Relaxed crystal structures

In2WO6 (P21212), relaxed in r2SCAN:
{"group": "P2_12_12", "cell": {"a": 5.127, "b": 4.832, "c": 8.976}, "sites": [["W", "2a", 0, 0, 0.7647], ["In", "2a", 0, 0, 0.1177], ["In", "2b", 0, 0.5, 0.4558], ["O", "4c", 0.8422, 0.2162, 0.9135], ["O", "4c", 0.3001, 0.2301, 0.7366], ["O", "4c", 0.8331, 0.223, 0.6074]]}
